Relaxed structures: P4/mbm V3B2(100) on P21/c LaTaO4(001)

5 cells of V3B2(100) on 2 of LaTaO4(001), with [010] along [010]; the film is strained by +1.5% and −2.4% in the plane and +0.3% along its normal. The learned potential PET-MAD placed the film on the substrate, for up to three pairs of terminations. DFT then relaxed up to 6 Å on each side of the interface, with the rest of the substrate held and the rest of the film rigid, and the same atoms of each slab alone.

The interface (40 B, 20 La, 80 O, 20 Ta and 60 V atoms), relaxed in r2SCAN+rVV10:
220
Lattice="5.5612 0 0 0 15.2348 0 0 0 43.2" pbc="T T F"
O 4.674 6.213 6.641
O 4.674 13.83 6.641
La 1.226 5.047 7.02
La 1.226 12.664 7.02
O 2.657 2.759 7.202
O 2.657 10.376 7.202
O 0.158 3.07 7.501
O 0.158 10.687 7.501
O 2.252 7.516 7.579
O 2.252 15.133 7.579
Ta 1.396 1.602 7.935
Ta 1.396 9.219 7.935
Ta 4.119 6.748 8.318
Ta 4.119 14.365 8.318
O 5.136 0.768 8.443
O 5.136 8.386 8.443
O 2.813 5.225 8.708
O 2.813 12.843 8.708
O 5.516 5.518 8.962
O 5.516 13.135 8.962
La 4.088 3.267 9.193
La 4.088 10.884 9.193
O 1.989 1.871 9.673
O 1.989 9.489 9.673
O 3.739 7.113 10.457
O 3.739 14.73 10.457
La 1.544 5.932 10.759
La 1.544 13.55 10.759
O 0.052 3.439 11.046
O 0.052 11.057 11.046
O 2.677 3.899 11.311
O 2.677 11.516 11.311
O 0.508 0.638 11.641
Ta 1.48 2.319 11.626
O 0.508 8.255 11.641
Ta 1.48 9.936 11.626
O 3.252 1.579 12.249
O 3.252 9.197 12.249
Ta 4.26 7.521 12.32
Ta 4.26 15.139 12.32
O 5.469 5.933 12.563
O 5.469 13.55 12.563
O 2.836 6.33 12.803
O 2.836 13.948 12.803
La 4.29 3.959 13.114
La 4.29 11.577 13.114
O 0.921 2.684 13.452
O 0.921 10.301 13.452
O 4.64 0.298 14.245
O 4.64 7.916 14.245
La 1.271 6.64 14.583
La 1.271 14.258 14.583
O 2.725 4.269 14.895
O 2.725 11.887 14.895
O 0.092 4.666 15.134
O 0.092 12.284 15.134
O 2.31 1.403 15.448
Ta 1.301 3.078 15.378
O 2.31 9.02 15.448
Ta 1.301 10.696 15.378
Ta 4.082 0.676 16.142
O 5.09 2.352 16.072
Ta 4.082 8.294 16.142
O 5.09 9.969 16.072
O 2.873 6.706 16.386
O 2.873 14.323 16.386
O 5.506 7.103 16.625
O 5.506 14.72 16.625
La 4.052 4.732 16.936
La 4.052 12.349 16.936
O 1.86 3.456 17.274
O 1.86 11.074 17.274
O 3.702 1.071 18.067
O 3.702 8.688 18.067
La 1.509 7.413 18.405
La 1.509 15.03 18.405
O 0.056 5.042 18.717
O 0.056 12.659 18.717
O 2.689 5.439 18.956
O 2.689 13.056 18.956
Ta 1.479 3.851 19.2
Ta 1.479 11.468 19.2
O 0.471 2.175 19.27
O 0.471 9.793 19.27
O 3.213 3.141 19.904
O 3.219 10.779 19.95
Ta 4.282 1.479 20.064
Ta 4.268 9.106 20.084
O 5.483 15.066 20.213
O 5.468 7.476 20.259
O 2.859 0.243 20.546
O 2.798 7.945 20.483
La 4.219 5.577 20.731
La 4.228 13.201 20.716
O 0.84 11.728 21.142
O 1.011 4.22 21.195
O 4.867 1.96 21.752
O 4.72 9.477 21.906
La 1.175 0.625 22.27
La 1.208 8.279 22.302
O 2.562 6.18 22.515
O 2.627 13.381 22.653
O 5.539 6.22 22.792
O 5.555 13.705 22.756
Ta 1.224 12.174 22.924
Ta 1.31 4.768 22.982
O 2.436 10.687 23.397
O 2.853 3.816 23.661
O 2.868 1.173 23.853
O 5.539 3.802 24.101
O 5.452 1.073 24.288
La 3.908 14.353 24.429
La 3.911 5.997 24.49
O 5.513 8.745 24.539
O 0.063 11.648 24.473
Ta 3.783 9.752 24.555
Ta 4.041 2.446 24.711
O 2.647 8.268 24.679
O 1.505 5.688 25.174
O 1.564 14.423 25.318
V 0.672 7.414 25.925
V 0.572 10.192 25.932
V 0.685 0.886 25.995
V 0.671 4.052 25.995
V 0.628 12.927 26.025
B 4.035 1.013 26.728
B 4.041 3.973 26.668
B 4.078 10.168 26.712
B 4.074 13.118 26.84
B 4.152 7.067 26.879
V 2.46 8.587 26.999
V 2.387 2.492 27.115
V 2.408 5.566 27.121
V 2.424 11.653 27.122
V 2.426 14.64 27.158
V 5.225 2.49 27.827
V 5.21 5.533 27.869
V 5.239 8.613 27.898
V 5.227 11.619 27.929
V 5.19 14.684 27.885
B 1.25 0.952 28.229
B 1.254 4.031 28.219
B 1.265 7.083 28.199
B 1.281 10.108 28.206
B 1.242 13.152 28.246
V 3.405 0.979 28.89
V 3.411 4.021 28.864
V 3.4 7.077 28.904
V 3.416 10.111 28.882
V 3.392 13.152 28.926
B 0.013 0.977 29.51
B 0.012 4.018 29.503
B 0.026 7.073 29.511
B 0.031 10.111 29.532
B 0.012 13.161 29.536
V 1.624 2.5 29.889
V 1.628 5.543 29.904
V 1.639 8.592 29.893
V 1.629 11.632 29.914
V 1.623 14.688 29.921
V 4.412 2.498 30.712
V 4.417 5.543 30.726
V 4.416 8.591 30.725
V 4.412 11.635 30.737
V 4.412 14.689 30.735
B 2.797 0.978 31.096
B 2.799 4.021 31.087
B 2.799 7.067 31.099
B 2.802 10.111 31.096
B 2.796 13.161 31.11
V 0.64 0.973 31.737
V 0.64 4.02 31.737
V 0.64 7.067 31.737
V 0.64 10.114 31.737
V 0.64 13.161 31.737
B 4.04 0.975 32.364
B 4.04 4.022 32.364
B 4.04 7.069 32.364
B 4.04 10.116 32.364
B 4.04 13.163 32.364
V 2.412 2.498 32.74
V 2.412 5.545 32.74
V 2.412 8.592 32.74
V 2.412 11.639 32.74
V 2.412 14.686 32.74
V 5.215 2.498 33.555
V 5.215 5.545 33.555
V 5.215 8.592 33.555
V 5.215 11.639 33.555
V 5.215 14.686 33.555
B 1.26 0.975 33.992
B 1.26 4.022 33.992
B 1.26 7.069 33.992
B 1.26 10.116 33.992
B 1.26 13.163 33.992
V 3.42 0.973 34.534
V 3.42 4.02 34.534
V 3.42 7.066 34.534
V 3.42 10.113 34.534
V 3.42 13.16 34.534
B 5.542 0.972 35.229
B 5.542 4.019 35.229
B 5.542 7.066 35.229
B 5.542 10.113 35.229
B 5.542 13.16 35.229
V 1.596 2.498 35.635
V 1.596 5.545 35.635
V 1.596 8.592 35.635
V 1.596 11.639 35.635
V 1.596 14.685 35.635
V 4.319 2.497 36.365
V 4.319 5.544 36.365
V 4.319 8.591 36.365
V 4.319 11.638 36.365
V 4.319 14.685 36.365
B 2.87 0.974 36.572
B 2.87 4.021 36.572
B 2.87 7.067 36.572
B 2.87 10.114 36.572
B 2.87 13.161 36.572

The strained slab of P4/mbm V3B2(100) alone (40 B and 60 V atoms), relaxed in r2SCAN+rVV10:
100
Lattice="5.5612 0 0 0 15.2348 0 0 0 24" pbc="T T F"
V 0.536 1.002 6.756
V 0.536 4.049 6.756
V 0.536 7.096 6.756
V 0.536 10.143 6.756
V 0.536 13.19 6.756
B 4.027 1.003 7.445
B 4.027 4.05 7.445
B 4.027 7.097 7.445
B 4.027 10.144 7.445
B 4.027 13.191 7.445
V 2.436 2.527 7.709
V 2.436 5.574 7.709
V 2.436 8.621 7.709
V 2.436 11.668 7.709
V 2.436 14.714 7.709
V 5.218 2.527 8.512
V 5.218 5.574 8.512
V 5.218 8.62 8.512
V 5.218 11.667 8.512
V 5.218 14.714 8.512
B 1.258 1.003 8.881
B 1.258 4.05 8.881
B 1.258 7.097 8.881
B 1.258 10.144 8.881
B 1.258 13.191 8.881
V 3.389 1.003 9.555
V 3.389 4.05 9.555
V 3.389 7.097 9.555
V 3.389 10.144 9.555
V 3.389 13.191 9.555
B 0.014 1.003 10.182
B 0.014 4.05 10.182
B 0.014 7.097 10.182
B 0.014 10.144 10.182
B 0.014 13.191 10.182
V 1.624 2.527 10.552
V 1.624 5.574 10.552
V 1.624 8.62 10.552
V 1.624 11.667 10.552
V 1.624 14.714 10.552
V 4.412 2.527 11.381
V 4.412 5.574 11.381
V 4.412 8.621 11.381
V 4.412 11.668 11.381
V 4.412 14.715 11.381
B 2.794 1.003 11.755
B 2.794 4.05 11.755
B 2.794 7.097 11.755
B 2.794 10.144 11.755
B 2.794 13.191 11.755
V 0.637 1.002 12.394
V 0.637 4.049 12.394
V 0.637 7.096 12.394
V 0.637 10.143 12.394
V 0.637 13.19 12.394
B 4.037 1.004 13.02
B 4.037 4.051 13.02
B 4.037 7.098 13.02
B 4.037 10.145 13.02
B 4.037 13.192 13.02
V 2.408 2.528 13.397
V 2.408 5.574 13.397
V 2.408 8.621 13.397
V 2.408 11.668 13.397
V 2.408 14.715 13.397
V 5.211 2.527 14.212
V 5.211 5.574 14.212
V 5.211 8.621 14.212
V 5.211 11.668 14.212
V 5.211 14.715 14.212
B 1.257 1.004 14.649
B 1.257 4.051 14.649
B 1.257 7.098 14.649
B 1.257 10.145 14.649
B 1.257 13.192 14.649
V 3.416 1.002 15.191
V 3.416 4.049 15.191
V 3.416 7.096 15.191
V 3.416 10.143 15.191
V 3.416 13.19 15.191
B 5.538 1.002 15.886
B 5.538 4.049 15.886
B 5.538 7.096 15.886
B 5.538 10.143 15.886
B 5.538 13.19 15.886
V 1.592 2.527 16.292
V 1.592 5.574 16.292
V 1.592 8.621 16.292
V 1.592 11.668 16.292
V 1.592 14.715 16.292
V 4.316 2.526 17.022
V 4.316 5.573 17.022
V 4.316 8.62 17.022
V 4.316 11.667 17.022
V 4.316 14.714 17.022
B 2.867 1.003 17.228
B 2.867 4.05 17.228
B 2.867 7.097 17.228
B 2.867 10.144 17.228
B 2.867 13.191 17.228

The interface (40 B, 20 La, 80 O, 20 Ta and 60 V atoms), relaxed in r2SCAN+rVV10:
220
Lattice="5.5612 0 0 0 15.2348 0 0 0 43.2" pbc="T T F"
O 4.674 6.213 6.721
O 4.674 13.83 6.721
La 1.226 5.047 7.099
La 1.226 12.664 7.099
O 2.657 2.759 7.281
O 2.657 10.376 7.281
O 0.158 3.07 7.58
O 0.158 10.687 7.58
O 2.252 7.516 7.658
O 2.252 15.133 7.658
Ta 1.396 1.602 8.014
Ta 1.396 9.219 8.014
Ta 4.119 6.748 8.397
Ta 4.119 14.365 8.397
O 5.136 0.768 8.522
O 5.136 8.386 8.522
O 2.813 5.225 8.787
O 2.813 12.843 8.787
O 5.516 5.518 9.042
O 5.516 13.135 9.042
La 4.088 3.267 9.272
La 4.088 10.884 9.272
O 1.989 1.871 9.752
O 1.989 9.489 9.752
O 3.739 7.113 10.537
O 3.739 14.73 10.537
La 1.544 5.932 10.839
La 1.544 13.55 10.839
O 0.052 3.439 11.126
O 0.052 11.057 11.126
O 2.677 3.899 11.39
O 2.677 11.516 11.39
O 0.508 0.638 11.72
Ta 1.48 2.319 11.706
O 0.508 8.255 11.72
Ta 1.48 9.936 11.706
O 3.252 1.579 12.329
O 3.252 9.197 12.329
Ta 4.26 7.521 12.399
Ta 4.26 15.139 12.399
O 5.469 5.933 12.643
O 5.469 13.55 12.643
O 2.836 6.33 12.882
O 2.836 13.948 12.882
La 4.29 3.959 13.194
La 4.29 11.577 13.194
O 0.921 2.684 13.531
O 0.921 10.301 13.531
O 4.64 0.298 14.325
O 4.64 7.916 14.325
La 1.271 6.64 14.662
La 1.271 14.258 14.662
O 2.725 4.269 14.974
O 2.725 11.887 14.974
O 0.092 4.666 15.213
O 0.092 12.284 15.213
O 2.31 1.403 15.527
Ta 1.301 3.078 15.457
O 2.31 9.02 15.527
Ta 1.301 10.696 15.457
Ta 4.082 0.676 16.221
O 5.09 2.352 16.151
Ta 4.082 8.294 16.221
O 5.09 9.969 16.151
O 2.873 6.706 16.465
O 2.873 14.323 16.465
O 5.506 7.103 16.704
O 5.506 14.72 16.704
La 4.052 4.732 17.016
La 4.052 12.349 17.016
O 1.86 3.456 17.353
O 1.86 11.074 17.353
O 3.702 1.071 18.147
O 3.702 8.688 18.147
La 1.509 7.413 18.484
La 1.509 15.03 18.484
O 0.056 5.042 18.796
O 0.056 12.659 18.796
O 2.689 5.439 19.035
O 2.689 13.056 19.035
O 0.471 2.175 19.349
Ta 1.479 3.851 19.279
O 0.471 9.793 19.349
Ta 1.479 11.468 19.279
O 3.237 3.147 20.024
O 3.216 10.731 20.012
Ta 4.271 1.447 20.145
Ta 4.271 9.049 20.092
O 5.392 7.436 20.159
O 5.427 15.095 20.181
O 2.772 0.307 20.568
O 2.756 7.913 20.573
La 4.173 5.563 20.841
La 4.269 13.082 20.766
O 0.938 11.732 21.227
O 1.077 4.326 21.279
O 4.723 9.334 21.942
O 4.726 1.735 22.009
La 1.253 0.606 22.292
La 1.295 8.592 22.274
O 2.702 13.419 22.526
O 5.56 13.948 22.512
O 0.07 6.537 22.625
O 2.636 6.186 22.851
Ta 1.15 4.946 23.095
Ta 1.215 12.335 23.062
O 4.999 4.034 23.592
O 4.936 11.712 23.691
O 2.162 10.8 23.799
O 2.313 3.679 24.032
O 2.803 1.022 24.224
La 4.115 14.021 24.39
Ta 4.006 2.587 24.493
La 4.263 6.855 24.451
O 1.258 13.66 24.558
O 0.049 9.058 24.941
Ta 4.13 10.432 24.915
O 0.758 5.713 25.1
O 2.729 8.68 25.078
O 5.497 1.161 25.287
V 1.817 4.19 26.042
V 1.551 10.22 25.98
V 1.92 1.08 26.052
V 1.605 7.121 26.258
V 1.579 13.329 26.279
B 3.196 8.678 26.508
B 3.154 11.79 26.475
B 3.289 2.648 26.588
B 3.216 5.677 26.61
B 3.167 14.782 26.715
V 5.429 2.522 26.862
V 5.414 5.575 27.002
V 5.372 8.739 27.013
V 5.33 11.808 27.032
V 5.376 14.983 27.007
B 1.966 2.639 27.689
B 1.936 8.738 27.725
B 1.93 11.73 27.721
B 1.965 5.657 27.791
B 1.906 14.843 27.816
V 3.585 10.261 28.049
V 3.623 4.144 28.113
V 3.606 7.197 28.087
V 3.585 13.28 28.135
V 3.59 1.117 28.177
V 0.786 1.113 28.916
V 0.805 4.147 28.894
V 0.806 7.201 28.918
V 0.794 10.241 28.905
V 0.779 13.283 28.94
B 4.778 2.639 29.275
B 4.775 5.674 29.276
B 4.762 8.725 29.263
B 4.75 11.759 29.283
B 4.766 14.808 29.291
V 2.601 2.632 29.933
V 2.601 5.669 29.948
V 2.592 8.728 29.92
V 2.583 11.758 29.937
V 2.593 14.814 29.967
B 0.439 5.67 30.55
B 0.434 8.721 30.55
B 0.438 2.633 30.552
B 0.425 11.761 30.558
B 0.428 14.819 30.559
V 4.38 1.109 30.932
V 4.382 4.15 30.927
V 4.379 7.196 30.916
V 4.373 10.243 30.918
V 4.376 13.288 30.932
V 1.6 1.103 31.776
V 1.6 4.15 31.776
V 1.6 7.197 31.776
V 1.6 10.244 31.776
V 1.6 13.291 31.776
B 3.21 2.627 32.148
B 3.21 5.674 32.148
B 3.21 8.721 32.148
B 3.21 11.768 32.148
B 3.21 14.815 32.148
V 5.373 2.626 32.758
V 5.373 5.673 32.758
V 5.373 8.72 32.758
V 5.373 11.767 32.758
V 5.373 14.813 32.758
B 1.977 2.627 33.436
B 1.977 5.674 33.436
B 1.977 8.721 33.436
B 1.977 11.768 33.436
B 1.977 14.815 33.436
V 3.575 1.103 33.784
V 3.575 4.15 33.784
V 3.575 7.197 33.784
V 3.575 10.244 33.784
V 3.575 13.291 33.784
V 0.806 1.104 34.591
V 0.806 4.151 34.591
V 0.806 7.198 34.591
V 0.806 10.245 34.591
V 0.806 13.292 34.591
B 4.693 2.627 34.949
B 4.693 5.674 34.949
B 4.693 8.721 34.949
B 4.693 11.768 34.949
B 4.693 14.815 34.949
V 2.563 2.622 35.751
V 2.563 5.669 35.751
V 2.563 8.716 35.751
V 2.563 11.763 35.751
V 2.563 14.81 35.751
B 0.372 2.626 36.136
B 0.372 5.673 36.136
B 0.372 8.72 36.136
B 0.372 11.767 36.136
B 0.372 14.814 36.136
V 4.511 1.101 36.491
V 4.511 4.148 36.491
V 4.511 7.195 36.491
V 4.511 10.242 36.491
V 4.511 13.289 36.491

The strained slab of P4/mbm V3B2(100) alone (40 B and 60 V atoms), relaxed in r2SCAN+rVV10:
100
Lattice="5.5612 0 0 0 15.2348 0 0 0 24" pbc="T T F"
V 1.722 1.12 6.855
V 1.722 4.167 6.855
V 1.722 7.214 6.855
V 1.722 10.261 6.855
V 1.722 13.308 6.855
B 3.141 2.644 7.211
B 3.141 5.691 7.211
B 3.141 8.738 7.211
B 3.141 11.785 7.211
B 3.141 14.832 7.211
V 5.365 2.644 7.603
V 5.365 5.691 7.603
V 5.365 8.738 7.603
V 5.365 11.785 7.603
V 5.365 14.832 7.603
B 1.915 2.644 8.415
B 1.915 5.691 8.415
B 1.915 8.738 8.415
B 1.915 11.785 8.415
B 1.915 14.832 8.415
V 3.615 1.121 8.745
V 3.615 4.167 8.745
V 3.615 7.214 8.745
V 3.614 10.261 8.745
V 3.615 13.308 8.745
V 0.802 1.12 9.566
V 0.802 4.167 9.566
V 0.802 7.214 9.566
V 0.802 10.261 9.566
V 0.802 13.308 9.566
B 4.78 2.644 9.916
B 4.78 5.691 9.916
B 4.78 8.738 9.916
B 4.78 11.785 9.916
B 4.78 14.832 9.916
V 2.607 2.644 10.579
V 2.607 5.691 10.579
V 2.607 8.738 10.579
V 2.607 11.785 10.579
V 2.607 14.832 10.579
B 0.444 2.644 11.196
B 0.444 5.691 11.196
B 0.444 8.738 11.196
B 0.444 11.785 11.196
B 0.444 14.832 11.196
V 4.388 1.121 11.57
V 4.388 4.168 11.57
V 4.388 7.214 11.57
V 4.388 10.261 11.57
V 4.388 13.308 11.57
V 1.611 1.12 12.42
V 1.611 4.167 12.42
V 1.611 7.214 12.42
V 1.611 10.261 12.42
V 1.611 13.308 12.42
B 3.222 2.645 12.792
B 3.222 5.692 12.792
B 3.222 8.739 12.792
B 3.222 11.786 12.792
B 3.222 14.832 12.792
V 5.384 2.643 13.402
V 5.384 5.69 13.402
V 5.384 8.737 13.402
V 5.384 11.784 13.402
V 5.384 14.831 13.402
B 1.989 2.645 14.081
B 1.989 5.692 14.081
B 1.989 8.739 14.081
B 1.989 11.786 14.081
B 1.989 14.833 14.081
V 3.586 1.121 14.428
V 3.586 4.168 14.428
V 3.586 7.215 14.428
V 3.586 10.262 14.428
V 3.586 13.309 14.428
V 0.817 1.122 15.235
V 0.817 4.169 15.235
V 0.817 7.216 15.235
V 0.817 10.263 15.235
V 0.817 13.31 15.235
B 4.705 2.644 15.593
B 4.705 5.691 15.593
B 4.705 8.738 15.593
B 4.705 11.785 15.593
B 4.705 14.832 15.593
V 2.575 2.64 16.395
V 2.575 5.687 16.395
V 2.575 8.734 16.395
V 2.575 11.781 16.395
V 2.575 14.828 16.395
B 0.384 2.644 16.78
B 0.384 5.691 16.78
B 0.384 8.738 16.78
B 0.384 11.784 16.78
B 0.384 14.831 16.78
V 4.522 1.119 17.136
V 4.522 4.166 17.136
V 4.522 7.213 17.136
V 4.522 10.26 17.136
V 4.522 13.307 17.136

The interface (40 B, 20 La, 80 O, 20 Ta and 60 V atoms), relaxed in r2SCAN+rVV10:
220
Lattice="5.5612 0 0 0 15.2348 0 0 0 44.8" pbc="T T F"
O 4.674 6.213 7.264
O 4.674 13.83 7.264
La 1.226 5.047 7.642
La 1.226 12.664 7.642
O 2.657 2.759 7.824
O 2.657 10.376 7.824
O 0.158 3.07 8.123
O 0.158 10.687 8.123
O 2.252 7.516 8.201
O 2.252 15.133 8.201
Ta 1.396 1.602 8.557
Ta 1.396 9.219 8.557
Ta 4.119 6.748 8.94
Ta 4.119 14.365 8.94
O 5.136 0.768 9.065
O 5.136 8.386 9.065
O 2.813 5.225 9.33
O 2.813 12.843 9.33
O 5.516 5.518 9.585
O 5.516 13.135 9.585
La 4.088 3.267 9.815
La 4.088 10.884 9.815
O 1.989 1.871 10.295
O 1.989 9.489 10.295
O 3.739 7.113 11.08
O 3.739 14.73 11.08
La 1.544 5.932 11.382
La 1.544 13.55 11.382
O 0.052 3.439 11.669
O 0.052 11.057 11.669
O 2.677 3.899 11.933
O 2.677 11.516 11.933
Ta 1.48 2.319 12.248
Ta 1.48 9.936 12.248
O 0.508 0.638 12.263
O 0.508 8.255 12.263
O 3.252 1.579 12.871
Ta 4.26 7.521 12.942
O 3.252 9.197 12.871
Ta 4.26 15.139 12.942
O 5.469 5.933 13.185
O 5.469 13.55 13.185
O 2.836 6.33 13.425
O 2.836 13.948 13.425
La 4.29 3.959 13.736
La 4.29 11.577 13.736
O 0.921 2.684 14.074
O 0.921 10.301 14.074
O 4.64 0.298 14.867
O 4.64 7.916 14.867
La 1.271 6.64 15.205
La 1.271 14.258 15.205
O 2.725 4.269 15.517
O 2.725 11.887 15.517
O 0.092 4.666 15.756
O 0.092 12.284 15.756
Ta 1.301 3.078 16
Ta 1.301 10.696 16
O 2.31 1.403 16.07
O 2.31 9.02 16.07
O 5.09 2.352 16.694
O 5.09 9.969 16.694
Ta 4.082 0.676 16.764
Ta 4.082 8.294 16.764
O 2.873 6.706 17.008
O 2.873 14.323 17.008
O 5.506 7.103 17.247
O 5.506 14.72 17.247
La 4.052 4.732 17.559
La 4.052 12.349 17.559
O 1.86 3.456 17.896
O 1.86 11.074 17.896
O 3.702 1.071 18.69
O 3.702 8.688 18.69
La 1.509 7.413 19.027
La 1.509 15.03 19.027
O 0.056 5.042 19.339
O 0.056 12.659 19.339
O 2.689 5.439 19.578
O 2.689 13.056 19.578
Ta 1.479 3.851 19.822
Ta 1.479 11.468 19.822
O 0.471 2.175 19.892
O 0.471 9.793 19.892
O 3.189 3.109 20.611
O 3.19 10.751 20.581
Ta 4.325 1.484 20.69
Ta 4.295 9.082 20.691
O 5.453 7.46 20.781
O 5.505 15.037 20.855
O 2.836 7.872 21.147
O 2.871 0.252 21.162
La 4.181 5.526 21.363
La 4.215 13.206 21.372
O 0.839 4.27 21.713
O 0.909 11.824 21.853
O 4.969 1.883 22.377
O 4.862 9.505 22.442
La 1.245 8.218 22.809
La 1.332 0.679 22.861
O 5.458 6.367 23.242
O 2.483 5.79 23.312
O 2.598 13.569 23.282
O 0.051 13.82 23.54
Ta 0.992 4.669 23.604
Ta 1.238 12.223 23.665
O 1.861 3.027 24.087
O 4.546 4.007 24.066
O 2.665 11.039 24.095
O 3.381 0.916 24.3
O 3.056 8.432 24.368
O 5.436 11.301 24.905
Ta 3.637 2.649 25.045
La 4.028 6.366 25.079
La 3.96 14.098 25.093
Ta 3.918 9.893 25.169
O 0.728 5.293 25.497
O 5.196 8.539 25.93
O 1.736 13.041 25.948
O 5.188 2.23 26.106
B 2.768 3.779 26.991
B 2.703 9.994 27.012
B 2.683 0.734 27.052
B 2.674 12.911 27.075
V 1.146 2.23 27.241
V 1.212 5.34 27.223
B 2.638 6.902 27.25
V 1.15 8.427 27.233
V 1.073 11.498 27.225
V 1.211 14.486 27.396
V 4.071 2.267 27.961
V 4.028 8.409 27.952
V 3.926 5.313 28.143
V 3.946 11.455 28.111
V 3.927 14.467 28.178
B 0.036 0.724 28.516
B 0.057 3.846 28.499
B 0.039 6.835 28.458
B 0.024 9.947 28.485
B 5.555 12.96 28.5
V 2.184 3.791 29.107
V 2.151 9.926 29.09
V 2.167 0.779 29.161
V 2.145 6.895 29.222
V 2.128 12.952 29.154
B 4.327 0.787 29.723
B 4.339 3.805 29.712
B 4.327 6.874 29.695
B 4.312 9.908 29.689
B 4.308 12.947 29.743
V 0.392 2.301 30.112
V 0.373 5.343 30.121
V 0.373 8.397 30.098
V 0.362 11.432 30.131
V 0.363 14.479 30.158
V 3.185 2.295 30.935
V 3.183 8.395 30.934
V 3.179 5.336 30.955
V 3.163 11.427 30.951
V 3.173 14.484 30.967
B 1.546 0.776 31.344
B 1.552 3.818 31.327
B 1.545 9.91 31.324
B 1.544 12.956 31.347
B 1.539 6.867 31.355
V 4.938 0.777 31.967
V 4.942 3.815 31.963
V 4.936 6.87 31.957
V 4.936 9.909 31.957
V 4.936 12.954 31.971
B 2.785 0.772 32.603
B 2.785 3.819 32.603
B 2.785 6.866 32.603
B 2.785 9.913 32.603
B 2.785 12.96 32.603
V 1.165 2.295 32.971
V 1.165 5.342 32.971
V 1.165 8.389 32.971
V 1.165 11.435 32.971
V 1.165 14.482 32.971
V 3.947 2.295 33.798
V 3.947 5.341 33.798
V 3.947 8.389 33.798
V 3.947 11.435 33.798
V 3.947 14.482 33.798
B 5.555 0.772 34.183
B 5.555 3.819 34.183
B 5.555 6.865 34.183
B 5.555 9.912 34.183
B 5.555 12.959 34.183
V 2.169 0.769 34.799
V 2.169 3.816 34.799
V 2.169 6.863 34.799
V 2.169 9.91 34.799
V 2.169 12.957 34.799
B 4.295 0.77 35.484
B 4.295 3.817 35.484
B 4.295 6.864 35.484
B 4.295 9.911 35.484
B 4.295 12.958 35.484
V 0.331 2.293 35.85
V 0.331 5.34 35.85
V 0.331 8.387 35.85
V 0.331 11.434 35.85
V 0.331 14.481 35.85
V 3.122 2.292 36.618
V 3.122 5.339 36.618
V 3.122 8.386 36.618
V 3.122 11.433 36.618
V 3.122 14.48 36.618
B 1.554 0.77 36.902
B 1.554 3.817 36.902
B 1.554 6.864 36.902
B 1.554 9.911 36.902
B 1.554 12.958 36.902
V 5.102 0.765 37.588
V 5.102 3.812 37.588
V 5.102 6.859 37.588
V 5.102 9.906 37.588
V 5.102 12.953 37.588

The strained slab of P4/mbm V3B2(100) alone (40 B and 60 V atoms), relaxed in r2SCAN+rVV10:
100
Lattice="5.5612 0 0 0 15.2348 0 0 0 24" pbc="T T F"
B 2.689 0.822 6.742
B 2.689 3.868 6.742
B 2.689 6.915 6.742
B 2.689 9.962 6.742
B 2.689 13.009 6.742
V 1.233 2.345 6.985
V 1.233 5.392 6.985
V 1.233 8.439 6.985
V 1.233 11.486 6.985
V 1.233 14.533 6.985
V 3.936 2.345 7.704
V 3.936 5.392 7.704
V 3.936 8.439 7.704
V 3.936 11.486 7.704
V 3.936 14.533 7.704
B 0.007 0.821 8.104
B 0.007 3.868 8.104
B 0.007 6.915 8.104
B 0.007 9.962 8.104
B 0.007 13.009 8.104
V 2.125 0.821 8.802
V 2.125 3.868 8.802
V 2.125 6.915 8.802
V 2.125 9.962 8.802
V 2.125 13.009 8.802
B 4.296 0.822 9.34
B 4.296 3.869 9.34
B 4.296 6.915 9.34
B 4.296 9.962 9.34
B 4.296 13.009 9.34
V 0.335 2.345 9.773
V 0.335 5.392 9.773
V 0.335 8.439 9.773
V 0.335 11.486 9.773
V 0.335 14.533 9.773
V 3.147 2.345 10.59
V 3.147 5.392 10.59
V 3.147 8.439 10.59
V 3.147 11.486 10.59
V 3.147 14.533 10.59
B 1.512 0.821 10.983
B 1.512 3.868 10.983
B 1.512 6.915 10.983
B 1.512 9.962 10.983
B 1.512 13.009 10.983
V 4.905 0.821 11.605
V 4.905 3.868 11.605
V 4.905 6.915 11.605
V 4.905 9.962 11.605
V 4.905 13.009 11.605
B 2.755 0.822 12.244
B 2.755 3.869 12.244
B 2.755 6.916 12.244
B 2.755 9.963 12.244
B 2.755 13.01 12.244
V 1.136 2.345 12.612
V 1.136 5.392 12.612
V 1.136 8.439 12.612
V 1.136 11.486 12.612
V 1.136 14.533 12.612
V 3.918 2.345 13.439
V 3.918 5.392 13.439
V 3.918 8.439 13.439
V 3.918 11.486 13.439
V 3.918 14.533 13.439
B 5.525 0.822 13.824
B 5.525 3.869 13.824
B 5.525 6.916 13.824
B 5.525 9.963 13.824
B 5.525 13.009 13.824
V 2.139 0.819 14.44
V 2.139 3.866 14.44
V 2.139 6.913 14.44
V 2.139 9.96 14.44
V 2.139 13.007 14.44
B 4.265 0.821 15.125
B 4.265 3.867 15.125
B 4.265 6.915 15.125
B 4.265 9.961 15.125
B 4.265 13.008 15.125
V 0.301 2.343 15.491
V 0.301 5.39 15.491
V 0.301 8.437 15.491
V 0.301 11.484 15.491
V 0.301 14.531 15.491
V 3.092 2.343 16.259
V 3.092 5.389 16.259
V 3.092 8.437 16.259
V 3.092 11.483 16.259
V 3.092 14.53 16.259
B 1.524 0.82 16.543
B 1.524 3.867 16.543
B 1.524 6.914 16.543
B 1.524 9.961 16.543
B 1.524 13.008 16.543
V 5.073 0.815 17.229
V 5.073 3.862 17.229
V 5.073 6.909 17.229
V 5.073 9.956 17.229
V 5.073 13.003 17.229
